Tetragonal Fe5CoRh2 from first principles

This crystal was built from Fe5Rh3 (Im-3m; itself a constructed crystal) by replacing 33.3% of the Rh by Co in an ordered pattern.

VASP relaxed the cell in PBEsol, with PBE PAW potentials (Fe, Co, Rh_pv), a 450 eV cutoff, Gaussian smearing of 0.1 eV. That geometry also served for the hybrid HSE06 (our DFT code).

Computing times, on virtual CPUs of a shared AMD EPYC server
Method | k-points | One run
PBEsol (VASP) | 9×9×9 | not given
TM (VASP) | 9×9×9 | not given
r2SCAN (our DFT code) | 9×9×9 | 64 s on 1 CPU
HSE06 (our DFT code) | 7×7×7 | 49 s on 12 CPUs
PBEsol+DMFT (w2dynamics) | 10×10×10 | not given
One run is the wall time to compute the 8-atom cell from scratch, at fixed geometry with those k-points, plus any analysis of its bands, orbitals and charges, which differs between methods. DMFT's k-points and times are for primitive cells, which can have fewer atoms, and one run covers its bands and all the iterations of its loop.

The anisotropy is the energy with the spins across an axis, as a mean over such directions, less that with them along it. Here that axis is the crystal's main axis of symmetry. It is the spin-orbit part alone, with no dipolar or shape energy, for a perfectly ordered crystal at 0 K, from the magnetic force theorem on a finer k-mesh than the one listed (in the first method, 16×16×16). In tests on 17 metals, PBEsol gave the measured sign for 16, but came within a factor of two for only 10. HSE06 tends to make a metal's bands too wide and its moments too large, so a GGA is often nearer to measurement. Bulk Fe5CoRh2 was computed with parallel spins. At its relaxed geometry under PBEsol, one antiparallel start ends about 170 meV per magnetic atom higher, and no other order was tried.

The crystal is tetragonal (I4/mmm). Its primitive cell in POSCAR format:
Fe5CoRh2
1.0
-2.9049 2.8916 2.8916
2.9049 -2.8916 2.8916
2.9049 2.8916 -2.8916
Fe Co Rh
5 1 2
Direct
0 0 0
0.5 0.5 0.5
0.5 0 0
0 0 0.5
0 0.5 0
0 0.5 0.5
0.5 0 0.5
0.5 0.5 0

At 0 K, PBEsol in our DFT code finds no imaginary vibration at the zone centre. In PBEsol it is unstable against its elements.

Property | Method and value
Formation energy (eV/atom) | PBEsol gives 0.021
Spin moment per atom (μB) | PBEsol gives 2.23, HSE06 gives 2.39
Volume per atom (Å³) | PBEsol gives 12.14
Magnetocrystalline anisotropy (positive for an easy axis), in meV/atom | PBEsol gives 0.034

It has no band gap in PBEsol, and the states at the Fermi level are mainly Fe d. It has none in HSE06 either. r2SCAN in our DFT code disagrees on the formation energy, giving −0.188 eV/atom. Dynamical mean-field theory (PBEsol+DMFT in w2dynamics; U = 7.3 eV and J = 0.88 eV on Co d; U = 6.6 eV and J = 0.82 eV on Fe d; U = 4.5 eV and J = 0.67 eV on Rh d) describes the paramagnet at 600 K. Such results depend on U and J. The paramagnet is a bad metal, in which d electrons of Fe scatter too strongly to form quasiparticles, so it has no mass enhancement. It has unscreened d moments of up to 2.5 μB.